Relaxed structures from a DFT study of HCl adsorbed on bare Pt(111)

They can include metastable forms and reference structures, such as a clean host or a free molecule. Learned potentials proposed many of the starting structures, and made any amorphous part.

A slab (ClHPt64), relaxed in r2SCAN+rVV10 with the first 32 atoms held:
66
Lattice="11.1024 0 0 -5.5512 9.615 0 0 0 24" pbc="T T F"
Pt 0 1.603 5
Pt 2.776 1.603 5
Pt 5.551 1.603 5
Pt 8.327 1.603 5
Pt -1.388 4.006 5
Pt 1.388 4.006 5
Pt 4.163 4.006 5
Pt 6.939 4.006 5
Pt -2.776 6.41 5
Pt 0 6.41 5
Pt 2.776 6.41 5
Pt 5.551 6.41 5
Pt -4.163 8.814 5
Pt -1.388 8.814 5
Pt 1.388 8.814 5
Pt 4.163 8.814 5
Pt 1.388 0.801 7.266
Pt 4.163 0.801 7.266
Pt 6.939 0.801 7.266
Pt 9.715 0.801 7.266
Pt 0 3.205 7.266
Pt 2.776 3.205 7.266
Pt 5.551 3.205 7.266
Pt 8.327 3.205 7.266
Pt -1.388 5.609 7.266
Pt 1.388 5.609 7.266
Pt 4.163 5.609 7.266
Pt 6.939 5.609 7.266
Pt -2.776 8.012 7.266
Pt 0 8.012 7.266
Pt 2.776 8.012 7.266
Pt 5.551 8.012 7.266
Pt 2.766 0 9.5
Pt -1.39 2.425 9.543
Pt 1.384 2.4 9.499
Pt 4.158 2.409 9.503
Pt 6.938 2.396 9.5
Pt -2.776 4.809 9.513
Pt -0.003 4.806 9.515
Pt 2.777 4.83 9.528
Pt 5.543 4.814 9.503
Pt -4.15 7.197 9.539
Pt -1.383 7.209 9.512
Pt 4.143 7.211 9.526
Pt 0.008 9.61 9.5
Pt 2.778 9.609 9.502
Pt 5.537 9.603 9.499
Pt 1.379 7.188 9.572
Pt 0.014 1.559 11.798
Pt 2.777 1.601 11.798
Pt 5.539 1.605 11.795
Pt 8.302 1.561 11.798
Pt -1.393 3.881 11.79
Pt 1.419 3.973 11.76
Pt 4.16 3.988 11.798
Pt 6.897 3.985 11.758
Pt 5.508 6.415 11.799
Pt -2.882 6.468 11.787
Pt 0.094 6.472 11.787
Pt -4.192 8.848 11.8
Pt 4.16 8.815 11.811
Pt -1.396 8.856 11.762
Pt 1.398 8.857 11.806
Pt 2.81 6.409 11.951
H 2.859 6.396 13.49
Cl -1.388 5.598 13.55

A slab (ClHPt64), relaxed in r2SCAN+rVV10 with the first 32 atoms held:
66
Lattice="11.1024 0 0 -5.5512 9.615 0 0 0 24" pbc="T T F"
Pt 0 1.603 5
Pt 2.776 1.603 5
Pt 5.551 1.603 5
Pt 8.327 1.603 5
Pt -1.388 4.006 5
Pt 1.388 4.006 5
Pt 4.163 4.006 5
Pt 6.939 4.006 5
Pt -2.776 6.41 5
Pt 0 6.41 5
Pt 2.776 6.41 5
Pt 5.551 6.41 5
Pt -4.163 8.814 5
Pt -1.388 8.814 5
Pt 1.388 8.814 5
Pt 4.163 8.814 5
Pt 1.388 0.801 7.266
Pt 4.163 0.801 7.266
Pt 6.939 0.801 7.266
Pt 9.715 0.801 7.266
Pt 0 3.205 7.266
Pt 2.776 3.205 7.266
Pt 5.551 3.205 7.266
Pt 8.327 3.205 7.266
Pt -1.388 5.609 7.266
Pt 1.388 5.609 7.266
Pt 4.163 5.609 7.266
Pt 6.939 5.609 7.266
Pt -2.776 8.012 7.266
Pt 0 8.012 7.266
Pt 2.776 8.012 7.266
Pt 5.551 8.012 7.266
Pt 0.01 0.017 9.527
Pt 2.769 0.001 9.502
Pt 5.545 0.004 9.501
Pt 8.336 0.004 9.503
Pt -1.37 2.39 9.527
Pt 4.155 2.399 9.5
Pt 6.946 2.406 9.503
Pt -2.777 4.812 9.5
Pt 0 4.811 9.515
Pt 2.771 4.804 9.512
Pt 5.556 4.816 9.5
Pt -4.167 7.229 9.499
Pt -1.368 7.202 9.543
Pt 1.389 7.211 9.514
Pt 4.144 7.207 9.539
Pt 1.372 2.422 9.571
Pt 2.808 1.572 11.806
Pt 5.559 1.611 11.795
Pt 8.312 1.614 11.798
Pt 1.394 3.893 11.785
Pt -1.433 3.995 11.759
Pt 4.204 3.991 11.762
Pt 6.937 4.005 11.798
Pt -2.82 6.419 11.798
Pt 5.594 6.418 11.8
Pt -0.106 6.476 11.79
Pt 2.878 6.473 11.787
Pt -4.161 8.815 11.812
Pt 4.189 8.848 11.799
Pt -1.412 8.856 11.799
Pt 1.39 8.86 11.759
Pt -0.018 1.573 11.95
H -0.053 1.541 13.489
Cl 1.377 5.611 13.552

A slab (ClHPt64), relaxed in r2SCAN+rVV10 with the first 32 atoms held:
66
Lattice="11.1024 0 0 -5.5512 9.615 0 0 0 24" pbc="T T F"
Pt 0 1.603 5
Pt 2.776 1.603 5
Pt 5.551 1.603 5
Pt 8.327 1.603 5
Pt -1.388 4.006 5
Pt 1.388 4.006 5
Pt 4.163 4.006 5
Pt 6.939 4.006 5
Pt -2.776 6.41 5
Pt 0 6.41 5
Pt 2.776 6.41 5
Pt 5.551 6.41 5
Pt -4.163 8.814 5
Pt -1.388 8.814 5
Pt 1.388 8.814 5
Pt 4.163 8.814 5
Pt 1.388 0.801 7.266
Pt 4.163 0.801 7.266
Pt 6.939 0.801 7.266
Pt 9.715 0.801 7.266
Pt 0 3.205 7.266
Pt 2.776 3.205 7.266
Pt 5.551 3.205 7.266
Pt 8.327 3.205 7.266
Pt -1.388 5.609 7.266
Pt 1.388 5.609 7.266
Pt 4.163 5.609 7.266
Pt 6.939 5.609 7.266
Pt -2.776 8.012 7.266
Pt 0 8.012 7.266
Pt 2.776 8.012 7.266
Pt 5.551 8.012 7.266
Pt 0.006 0.001 9.516
Pt 2.771 0 9.518
Pt 5.553 0.005 9.505
Pt 8.328 0.005 9.505
Pt -1.388 2.406 9.505
Pt 1.39 2.409 9.509
Pt 4.166 2.407 9.507
Pt 6.94 2.408 9.51
Pt -2.776 4.809 9.505
Pt 0.001 4.81 9.509
Pt 2.778 4.811 9.509
Pt 5.554 4.81 9.506
Pt -4.164 7.218 9.517
Pt -1.386 7.214 9.509
Pt 1.39 7.215 9.509
Pt 4.165 7.213 9.511
Pt -0.002 1.623 11.784
Pt 2.785 1.624 11.787
Pt 5.556 1.611 11.79
Pt 8.329 1.611 11.789
Pt -1.386 4.014 11.789
Pt 1.392 4.018 11.791
Pt 4.169 4.016 11.791
Pt 6.941 4.015 11.791
Pt -2.764 6.408 11.782
Pt 0.007 6.416 11.79
Pt 2.777 6.416 11.793
Pt 5.546 6.409 11.796
Pt -4.155 8.829 11.82
Pt -1.37 8.821 11.786
Pt 1.391 8.822 11.789
Pt 4.153 8.819 11.783
H 6.169 7.489 14.213
Cl -4.306 8.57 14.563

A slab (ClHPt64), relaxed in r2SCAN+rVV10 with the first 32 atoms held:
66
Lattice="11.1024 0 0 -5.5512 9.615 0 0 0 24" pbc="T T F"
Pt 0 1.603 5
Pt 2.776 1.603 5
Pt 5.551 1.603 5
Pt 8.327 1.603 5
Pt -1.388 4.006 5
Pt 1.388 4.006 5
Pt 4.163 4.006 5
Pt 6.939 4.006 5
Pt -2.776 6.41 5
Pt 0 6.41 5
Pt 2.776 6.41 5
Pt 5.551 6.41 5
Pt -4.163 8.814 5
Pt -1.388 8.814 5
Pt 1.388 8.814 5
Pt 4.163 8.814 5
Pt 1.388 0.801 7.266
Pt 4.163 0.801 7.266
Pt 6.939 0.801 7.266
Pt 9.715 0.801 7.266
Pt 0 3.205 7.266
Pt 2.776 3.205 7.266
Pt 5.551 3.205 7.266
Pt 8.327 3.205 7.266
Pt -1.388 5.609 7.266
Pt 1.388 5.609 7.266
Pt 4.163 5.609 7.266
Pt 6.939 5.609 7.266
Pt -2.776 8.012 7.266
Pt 0 8.012 7.266
Pt 2.776 8.012 7.266
Pt 5.551 8.012 7.266
Pt 0.001 0.005 9.505
Pt 2.782 0 9.517
Pt 5.546 0 9.519
Pt 8.328 0.005 9.505
Pt -1.387 2.408 9.51
Pt 1.388 2.406 9.505
Pt 4.165 2.409 9.51
Pt 6.942 2.407 9.506
Pt -2.772 4.809 9.506
Pt 0 4.809 9.505
Pt 2.776 4.81 9.509
Pt 5.554 4.81 9.509
Pt -4.162 7.213 9.511
Pt -1.388 7.218 9.517
Pt 1.39 7.214 9.509
Pt 4.166 7.215 9.509
Pt 0.002 1.61 11.79
Pt 2.773 1.623 11.784
Pt 5.561 1.624 11.787
Pt 8.331 1.611 11.79
Pt -1.387 4.014 11.791
Pt 1.39 4.013 11.79
Pt 4.167 4.018 11.791
Pt 6.944 4.015 11.791
Pt -2.781 6.408 11.796
Pt 0.012 6.407 11.782
Pt 2.782 6.415 11.791
Pt 5.552 6.416 11.793
Pt -4.175 8.819 11.783
Pt -1.38 8.829 11.821
Pt 1.405 8.82 11.786
Pt 4.166 8.822 11.79
H -2.135 7.475 14.224
Cl -1.525 8.568 14.564

A slab (ClHPt64), relaxed in r2SCAN+rVV10 with the first 32 atoms held:
66
Lattice="11.1024 0 0 -5.5512 9.615 0 0 0 24" pbc="T T F"
Pt 0 1.603 5
Pt 2.776 1.603 5
Pt 5.551 1.603 5
Pt 8.327 1.603 5
Pt -1.388 4.006 5
Pt 1.388 4.006 5
Pt 4.163 4.006 5
Pt 6.939 4.006 5
Pt -2.776 6.41 5
Pt 0 6.41 5
Pt 2.776 6.41 5
Pt 5.551 6.41 5
Pt -4.163 8.814 5
Pt -1.388 8.814 5
Pt 1.388 8.814 5
Pt 4.163 8.814 5
Pt 1.388 0.801 7.266
Pt 4.163 0.801 7.266
Pt 6.939 0.801 7.266
Pt 9.715 0.801 7.266
Pt 0 3.205 7.266
Pt 2.776 3.205 7.266
Pt 5.551 3.205 7.266
Pt 8.327 3.205 7.266
Pt -1.388 5.609 7.266
Pt 1.388 5.609 7.266
Pt 4.163 5.609 7.266
Pt 6.939 5.609 7.266
Pt -2.776 8.012 7.266
Pt 0 8.012 7.266
Pt 2.776 8.012 7.266
Pt 5.551 8.012 7.266
Pt -0.005 0.018 9.498
Pt -1.377 2.421 9.526
Pt 1.381 2.406 9.503
Pt 4.157 2.409 9.5
Pt 6.949 2.408 9.503
Pt -2.756 4.795 9.528
Pt 2.767 4.803 9.501
Pt 5.559 4.809 9.503
Pt -4.165 7.217 9.5
Pt -1.387 7.215 9.515
Pt 1.385 7.209 9.512
Pt 4.168 7.22 9.501
Pt -2.756 9.607 9.542
Pt 0.002 9.614 9.513
Pt 2.756 9.611 9.539
Pt -0.015 4.827 9.57
Pt 0.004 1.606 11.812
Pt 2.753 1.648 11.798
Pt 8.354 1.637 11.798
Pt 5.555 1.651 11.757
Pt 1.422 3.977 11.807
Pt 4.174 4.018 11.796
Pt 6.926 4.02 11.798
Pt 0.007 6.296 11.786
Pt -2.82 6.4 11.759
Pt 2.817 6.397 11.763
Pt 5.55 6.411 11.799
Pt -4.21 8.825 11.798
Pt 4.207 8.822 11.801
Pt -1.496 8.882 11.787
Pt 1.492 8.878 11.787
Pt -1.405 3.977 11.951
H -1.437 3.939 13.491
Cl -0.017 8.019 13.55

A slab (ClHPt64), relaxed in r2SCAN+rVV10 with the first 32 atoms held:
66
Lattice="11.1024 0 0 -5.5512 9.615 0 0 0 24" pbc="T T F"
Pt 0 1.603 5
Pt 2.776 1.603 5
Pt 5.551 1.603 5
Pt 8.327 1.603 5
Pt -1.388 4.006 5
Pt 1.388 4.006 5
Pt 4.163 4.006 5
Pt 6.939 4.006 5
Pt -2.776 6.41 5
Pt 0 6.41 5
Pt 2.776 6.41 5
Pt 5.551 6.41 5
Pt -4.163 8.814 5
Pt -1.388 8.814 5
Pt 1.388 8.814 5
Pt 4.163 8.814 5
Pt 1.388 0.801 7.266
Pt 4.163 0.801 7.266
Pt 6.939 0.801 7.266
Pt 9.715 0.801 7.266
Pt 0 3.205 7.266
Pt 2.776 3.205 7.266
Pt 5.551 3.205 7.266
Pt 8.327 3.205 7.266
Pt -1.388 5.609 7.266
Pt 1.388 5.609 7.266
Pt 4.163 5.609 7.266
Pt 6.939 5.609 7.266
Pt -2.776 8.012 7.266
Pt 0 8.012 7.266
Pt 2.776 8.012 7.266
Pt 5.551 8.012 7.266
Pt 0.001 0.004 9.51
Pt 2.776 0.002 9.506
Pt 5.553 0.005 9.509
Pt 8.33 0.003 9.507
Pt -1.384 2.406 9.506
Pt 1.388 2.405 9.505
Pt 4.165 2.407 9.509
Pt 6.942 2.407 9.509
Pt -2.774 4.809 9.511
Pt 0 4.814 9.517
Pt 2.778 4.811 9.509
Pt 5.554 4.812 9.509
Pt -4.162 7.217 9.505
Pt -1.381 7.212 9.517
Pt 1.383 7.212 9.519
Pt 4.165 7.217 9.506
Pt 0.002 1.612 11.791
Pt 2.778 1.611 11.789
Pt 5.556 1.615 11.791
Pt 8.333 1.613 11.791
Pt -1.393 4.005 11.796
Pt 1.4 4.004 11.781
Pt 4.171 4.013 11.79
Pt 6.941 4.013 11.793
Pt -2.786 6.416 11.782
Pt 0.009 6.426 11.82
Pt 2.794 6.417 11.786
Pt 5.555 6.419 11.79
Pt -4.161 8.823 11.79
Pt -1.389 8.835 11.784
Pt 1.398 8.836 11.788
Pt 4.169 8.823 11.791
H -0.766 5.065 14.203
Cl -0.146 6.147 14.563

A slab (ClHPt64), relaxed in r2SCAN+rVV10 with the first 32 atoms held:
66
Lattice="11.1024 0 0 -5.5512 9.615 0 0 0 24" pbc="T T F"
Pt 0 1.603 5
Pt 2.776 1.603 5
Pt 5.551 1.603 5
Pt 8.327 1.603 5
Pt -1.388 4.006 5
Pt 1.388 4.006 5
Pt 4.163 4.006 5
Pt 6.939 4.006 5
Pt -2.776 6.41 5
Pt 0 6.41 5
Pt 2.776 6.41 5
Pt 5.551 6.41 5
Pt -4.163 8.814 5
Pt -1.388 8.814 5
Pt 1.388 8.814 5
Pt 4.163 8.814 5
Pt 1.388 0.801 7.266
Pt 4.163 0.801 7.266
Pt 6.939 0.801 7.266
Pt 9.715 0.801 7.266
Pt 0 3.205 7.266
Pt 2.776 3.205 7.266
Pt 5.551 3.205 7.266
Pt 8.327 3.205 7.266
Pt -1.388 5.609 7.266
Pt 1.388 5.609 7.266
Pt 4.163 5.609 7.266
Pt 6.939 5.609 7.266
Pt -2.776 8.012 7.266
Pt 0 8.012 7.266
Pt 2.776 8.012 7.266
Pt 5.551 8.012 7.266
Pt 0.001 0.004 9.51
Pt 2.776 0.002 9.506
Pt 5.554 0.005 9.509
Pt 8.33 0.003 9.507
Pt -1.384 2.406 9.506
Pt 1.388 2.405 9.505
Pt 4.165 2.406 9.509
Pt 6.942 2.407 9.509
Pt -2.774 4.809 9.511
Pt 0 4.814 9.517
Pt 2.778 4.81 9.509
Pt 5.554 4.811 9.509
Pt -4.162 7.217 9.505
Pt -1.381 7.212 9.517
Pt 1.383 7.211 9.519
Pt 4.165 7.217 9.506
Pt 0.002 1.611 11.791
Pt 2.778 1.61 11.789
Pt 5.556 1.614 11.791
Pt 8.333 1.613 11.791
Pt -1.393 4.005 11.798
Pt 1.4 4.004 11.781
Pt 4.171 4.012 11.79
Pt 6.941 4.012 11.793
Pt -2.786 6.416 11.782
Pt 0.01 6.427 11.82
Pt 2.794 6.417 11.786
Pt 5.555 6.418 11.79
Pt -4.161 8.822 11.79
Pt -1.389 8.835 11.784
Pt 1.398 8.835 11.788
Pt 4.169 8.823 11.791
H -0.784 5.05 14.15
Cl -0.168 6.121 14.558

A slab (ClHPt64), relaxed in rev-vdW-DF2 with the first 32 atoms held:
66
Lattice="11.1835 0 0 -5.5917 9.6852 0 0 0 24.1752" pbc="T T F"
Pt 0 1.615 5.037
Pt 2.796 1.615 5.037
Pt 5.591 1.615 5.037
Pt 8.388 1.615 5.037
Pt -1.398 4.035 5.037
Pt 1.398 4.035 5.037
Pt 4.193 4.035 5.037
Pt 6.99 4.035 5.037
Pt -2.796 6.457 5.037
Pt 0 6.457 5.037
Pt 2.796 6.457 5.037
Pt 5.592 6.457 5.037
Pt -4.193 8.878 5.037
Pt -1.398 8.878 5.037
Pt 1.398 8.878 5.037
Pt 4.193 8.878 5.037
Pt 1.398 0.807 7.319
Pt 4.193 0.807 7.319
Pt 6.99 0.807 7.319
Pt 9.786 0.807 7.319
Pt 0 3.228 7.319
Pt 2.796 3.228 7.319
Pt 5.592 3.228 7.319
Pt 8.388 3.228 7.319
Pt -1.398 5.65 7.319
Pt 1.398 5.65 7.319
Pt 4.193 5.65 7.319
Pt 6.99 5.65 7.319
Pt -2.796 8.07 7.319
Pt 0 8.07 7.319
Pt 2.796 8.07 7.319
Pt 5.592 8.07 7.319
Pt 0.006 0 9.584
Pt 2.792 0 9.587
Pt 5.593 0.005 9.575
Pt 8.389 0.005 9.574
Pt -1.398 2.423 9.575
Pt 1.4 2.426 9.578
Pt 4.196 2.424 9.576
Pt 6.991 2.425 9.579
Pt -2.796 4.844 9.574
Pt 0.001 4.845 9.578
Pt 2.799 4.845 9.578
Pt 5.595 4.845 9.575
Pt -4.194 7.27 9.585
Pt -1.396 7.266 9.578
Pt 1.4 7.267 9.578
Pt 4.195 7.265 9.58
Pt -0.001 1.632 11.867
Pt 2.804 1.633 11.871
Pt 5.596 1.622 11.873
Pt 8.39 1.622 11.872
Pt -1.396 4.042 11.872
Pt 1.402 4.046 11.874
Pt 4.199 4.044 11.874
Pt 6.991 4.043 11.874
Pt -2.785 6.455 11.864
Pt 0.006 6.462 11.873
Pt 2.797 6.462 11.876
Pt 5.588 6.456 11.88
Pt -4.186 8.893 11.901
Pt -1.382 8.884 11.869
Pt 1.401 8.885 11.872
Pt 4.185 8.883 11.864
H 6.198 7.503 14.313
Cl -4.358 8.583 14.709

A slab (ClHPt64), relaxed in vdW-DF2 with the first 32 atoms held:
66
Lattice="11.6431 0 0 -5.8215 10.0832 0 0 0 25.1688" pbc="T T F"
Pt 0 1.681 5.244
Pt 2.911 1.681 5.244
Pt 5.821 1.681 5.244
Pt 8.732 1.681 5.244
Pt -1.456 4.201 5.244
Pt 1.456 4.201 5.244
Pt 4.366 4.201 5.244
Pt 7.277 4.201 5.244
Pt -2.911 6.722 5.244
Pt 0 6.722 5.244
Pt 2.911 6.722 5.244
Pt 5.821 6.722 5.244
Pt -4.366 9.243 5.244
Pt -1.456 9.243 5.244
Pt 1.456 9.243 5.244
Pt 4.366 9.243 5.244
Pt 1.456 0.84 7.62
Pt 4.366 0.84 7.62
Pt 7.277 0.84 7.62
Pt 10.188 0.84 7.62
Pt 0 3.361 7.62
Pt 2.911 3.361 7.62
Pt 5.821 3.361 7.62
Pt 8.732 3.361 7.62
Pt -1.456 5.882 7.62
Pt 1.456 5.882 7.62
Pt 4.366 5.882 7.62
Pt 7.277 5.882 7.62
Pt -2.911 8.402 7.62
Pt 0 8.402 7.62
Pt 2.911 8.402 7.62
Pt 5.821 8.402 7.62
Pt 0.002 0.003 9.97
Pt 2.913 0.003 9.971
Pt 5.824 0.004 9.97
Pt 8.734 0.004 9.97
Pt -1.454 2.524 9.97
Pt 1.458 2.525 9.971
Pt 4.369 2.525 9.971
Pt 7.279 2.525 9.972
Pt -2.909 5.043 9.97
Pt 0.002 5.045 9.971
Pt 2.914 5.045 9.972
Pt 5.824 5.043 9.97
Pt -4.366 7.564 9.973
Pt -1.453 7.566 9.97
Pt 1.459 7.565 9.972
Pt 4.369 7.565 9.972
Pt 0.004 1.692 12.368
Pt 2.919 1.693 12.37
Pt 5.828 1.689 12.371
Pt 8.737 1.689 12.37
Pt -1.451 4.209 12.37
Pt 1.462 4.211 12.371
Pt 4.373 4.211 12.373
Pt 7.28 4.212 12.372
Pt -2.902 6.727 12.364
Pt 0.007 6.729 12.37
Pt 2.917 6.73 12.373
Pt 5.823 6.726 12.38
Pt 4.368 9.249 12.365
Pt -4.357 9.257 12.365
Pt -1.446 9.251 12.369
Pt 1.461 9.251 12.37
H 6.361 7.569 14.969
Cl -4.776 8.43 15.8

A slab (ClHPt64), relaxed in RPBE with the first 32 atoms held:
66
Lattice="11.2922 0 0 -5.6461 9.7794 0 0 0 24.4104" pbc="T T F"
Pt 0 1.63 5.085
Pt 2.824 1.63 5.085
Pt 5.646 1.63 5.085
Pt 8.469 1.63 5.085
Pt -1.412 4.074 5.085
Pt 1.412 4.074 5.085
Pt 4.234 4.074 5.085
Pt 7.058 4.074 5.085
Pt -2.824 6.52 5.085
Pt 0 6.52 5.085
Pt 2.823 6.52 5.085
Pt 5.646 6.52 5.085
Pt -4.234 8.965 5.085
Pt -1.412 8.965 5.085
Pt 1.412 8.965 5.085
Pt 4.234 8.965 5.085
Pt 1.412 0.815 7.39
Pt 4.234 0.815 7.39
Pt 7.058 0.815 7.39
Pt 9.881 0.815 7.39
Pt 0 3.26 7.39
Pt 2.823 3.26 7.39
Pt 5.646 3.26 7.39
Pt 8.469 3.26 7.39
Pt -1.412 5.705 7.39
Pt 1.412 5.705 7.39
Pt 4.234 5.705 7.39
Pt 7.058 5.705 7.39
Pt -2.824 8.149 7.39
Pt 0 8.149 7.39
Pt 2.823 8.149 7.39
Pt 5.646 8.149 7.39
Pt 0 -0.001 9.67
Pt 2.822 -0.001 9.669
Pt 5.646 0 9.669
Pt 8.47 -0.001 9.669
Pt -1.411 2.445 9.669
Pt 1.411 2.444 9.669
Pt 4.235 2.445 9.669
Pt 7.058 2.445 9.669
Pt -2.823 4.89 9.669
Pt 0 4.889 9.669
Pt 2.823 4.89 9.669
Pt 5.646 4.89 9.669
Pt -4.235 7.334 9.67
Pt -1.412 7.334 9.669
Pt 1.412 7.334 9.669
Pt 4.235 7.334 9.67
Pt 0 1.629 11.987
Pt 2.823 1.629 11.986
Pt 5.646 1.63 11.986
Pt 8.469 1.629 11.986
Pt -1.412 4.074 11.986
Pt 1.412 4.074 11.986
Pt 4.235 4.075 11.986
Pt 7.057 4.074 11.986
Pt -2.823 6.519 11.987
Pt 0 6.519 11.986
Pt 2.823 6.519 11.987
Pt 5.646 6.519 11.989
Pt -4.235 8.964 11.989
Pt -1.412 8.964 11.986
Pt 1.412 8.964 11.986
Pt 4.235 8.964 11.988
H 6.095 8.022 15.131
Cl 6.113 8.013 16.422

A slab (ClHPt64), relaxed in rev-vdW-DF2 with the first 32 atoms held:
66
Lattice="11.1835 0 0 -5.5917 9.6852 0 0 0 24.1752" pbc="T T F"
Pt 0 1.615 5.037
Pt 2.796 1.615 5.037
Pt 5.591 1.615 5.037
Pt 8.388 1.615 5.037
Pt -1.398 4.035 5.037
Pt 1.398 4.035 5.037
Pt 4.193 4.035 5.037
Pt 6.99 4.035 5.037
Pt -2.796 6.457 5.037
Pt 0 6.457 5.037
Pt 2.796 6.457 5.037
Pt 5.592 6.457 5.037
Pt -4.193 8.878 5.037
Pt -1.398 8.878 5.037
Pt 1.398 8.878 5.037
Pt 4.193 8.878 5.037
Pt 1.398 0.807 7.319
Pt 4.193 0.807 7.319
Pt 6.99 0.807 7.319
Pt 9.786 0.807 7.319
Pt 0 3.228 7.319
Pt 2.796 3.228 7.319
Pt 5.592 3.228 7.319
Pt 8.388 3.228 7.319
Pt -1.398 5.65 7.319
Pt 1.398 5.65 7.319
Pt 4.193 5.65 7.319
Pt 6.99 5.65 7.319
Pt -2.796 8.07 7.319
Pt 0 8.07 7.319
Pt 2.796 8.07 7.319
Pt 5.592 8.07 7.319
Pt 2.788 0 9.57
Pt -1.399 2.441 9.608
Pt 1.396 2.418 9.569
Pt 4.19 2.426 9.572
Pt 6.99 2.415 9.569
Pt -2.795 4.844 9.582
Pt -0.002 4.842 9.583
Pt 5.585 4.849 9.572
Pt 2.799 4.863 9.594
Pt 1.392 7.244 9.633
Pt -4.182 7.252 9.605
Pt -1.393 7.263 9.581
Pt 4.176 7.263 9.593
Pt 0.008 9.681 9.569
Pt 2.799 9.68 9.571
Pt 5.581 9.675 9.568
Pt 1.43 4.005 11.844
Pt 6.951 4.015 11.843
Pt -1.403 8.921 11.846
Pt 0.015 1.575 11.879
Pt 2.799 1.614 11.88
Pt 5.582 1.618 11.877
Pt 8.366 1.577 11.88
Pt -1.401 3.918 11.872
Pt 4.193 4.019 11.878
Pt -2.895 6.513 11.869
Pt 0.089 6.517 11.867
Pt 5.555 6.462 11.88
Pt -4.218 8.91 11.881
Pt 1.409 8.919 11.885
Pt 4.193 8.882 11.888
Pt 2.829 6.457 12.017
H 2.87 6.445 13.573
Cl -1.396 5.639 13.659

A slab (ClHPt64), relaxed in vdW-DF2 with the first 32 atoms held:
66
Lattice="11.6431 0 0 -5.8215 10.0832 0 0 0 25.1688" pbc="T T F"
Pt 0 1.681 5.244
Pt 2.911 1.681 5.244
Pt 5.821 1.681 5.244
Pt 8.732 1.681 5.244
Pt -1.456 4.201 5.244
Pt 1.456 4.201 5.244
Pt 4.366 4.201 5.244
Pt 7.277 4.201 5.244
Pt -2.911 6.722 5.244
Pt 0 6.722 5.244
Pt 2.911 6.722 5.244
Pt 5.821 6.722 5.244
Pt -4.366 9.243 5.244
Pt -1.456 9.243 5.244
Pt 1.456 9.243 5.244
Pt 4.366 9.243 5.244
Pt 1.456 0.84 7.62
Pt 4.366 0.84 7.62
Pt 7.277 0.84 7.62
Pt 10.188 0.84 7.62
Pt 0 3.361 7.62
Pt 2.911 3.361 7.62
Pt 5.821 3.361 7.62
Pt 8.732 3.361 7.62
Pt -1.456 5.882 7.62
Pt 1.456 5.882 7.62
Pt 4.366 5.882 7.62
Pt 7.277 5.882 7.62
Pt -2.911 8.402 7.62
Pt 0 8.402 7.62
Pt 2.911 8.402 7.62
Pt 5.821 8.402 7.62
Pt -1.458 2.548 10.012
Pt 1.449 2.518 9.955
Pt 4.358 2.529 9.96
Pt 7.277 2.511 9.956
Pt -2.908 5.045 9.979
Pt -0.006 5.043 9.982
Pt 2.911 5.076 9.994
Pt 5.81 5.053 9.961
Pt -4.354 7.544 10.005
Pt -1.448 7.555 9.979
Pt 4.334 7.56 9.995
Pt -2.925 10.08 9.956
Pt 0.011 10.072 9.957
Pt 2.912 10.073 9.96
Pt 5.801 10.065 9.955
Pt 1.45 7.532 10.052
Pt 1.498 4.156 12.325
Pt 7.218 4.175 12.321
Pt -1.469 9.3 12.326
Pt 0.019 1.62 12.378
Pt 8.694 1.624 12.38
Pt 2.911 1.677 12.377
Pt 5.802 1.685 12.372
Pt -1.464 4.025 12.36
Pt 4.359 4.174 12.379
Pt 5.756 6.729 12.382
Pt -3.066 6.804 12.355
Pt 0.131 6.812 12.355
Pt 4.357 9.245 12.399
Pt -4.408 9.288 12.381
Pt 1.465 9.305 12.393
Pt 2.955 6.716 12.601
Cl -1.451 5.869 14.2
H 2.993 6.697 14.165

A slab (ClHPt64), relaxed in RPBE with the first 32 atoms held:
66
Lattice="11.2922 0 0 -5.6461 9.7794 0 0 0 24.4104" pbc="T T F"
Pt 0 1.63 5.085
Pt 2.824 1.63 5.085
Pt 5.646 1.63 5.085
Pt 8.469 1.63 5.085
Pt -1.412 4.074 5.085
Pt 1.412 4.074 5.085
Pt 4.234 4.074 5.085
Pt 7.058 4.074 5.085
Pt -2.824 6.52 5.085
Pt 0 6.52 5.085
Pt 2.823 6.52 5.085
Pt 5.646 6.52 5.085
Pt -4.234 8.965 5.085
Pt -1.412 8.965 5.085
Pt 1.412 8.965 5.085
Pt 4.234 8.965 5.085
Pt 1.412 0.815 7.39
Pt 4.234 0.815 7.39
Pt 7.058 0.815 7.39
Pt 9.881 0.815 7.39
Pt 0 3.26 7.39
Pt 2.823 3.26 7.39
Pt 5.646 3.26 7.39
Pt 8.469 3.26 7.39
Pt -1.412 5.705 7.39
Pt 1.412 5.705 7.39
Pt 4.234 5.705 7.39
Pt 7.058 5.705 7.39
Pt -2.824 8.149 7.39
Pt 0 8.149 7.39
Pt 2.823 8.149 7.39
Pt 5.646 8.149 7.39
Pt 2.814 -0.001 9.66
Pt 1.409 2.441 9.659
Pt 4.23 2.449 9.664
Pt 7.057 2.437 9.659
Pt -1.413 2.469 9.704
Pt -2.823 4.891 9.674
Pt -0.003 4.889 9.676
Pt 2.825 4.912 9.687
Pt 5.637 4.896 9.662
Pt -4.22 7.319 9.7
Pt -1.406 7.332 9.674
Pt 1.403 7.311 9.732
Pt 4.214 7.333 9.685
Pt 0.008 9.774 9.66
Pt 2.825 9.773 9.661
Pt 5.633 9.768 9.658
Pt 0.015 1.588 11.994
Pt 2.825 1.627 11.996
Pt 5.635 1.633 11.993
Pt 8.445 1.59 11.995
Pt -1.416 3.953 11.991
Pt 1.447 4.039 11.956
Pt 4.232 4.056 11.995
Pt 7.013 4.052 11.954
Pt 5.606 6.524 11.995
Pt -2.926 6.576 11.988
Pt 0.091 6.58 11.987
Pt -4.261 8.997 11.996
Pt -1.418 9.01 11.958
Pt 1.421 9.007 12
Pt 4.233 8.967 12.005
Pt 2.857 6.518 12.152
H 2.903 6.506 13.703
Cl -1.411 5.691 13.814
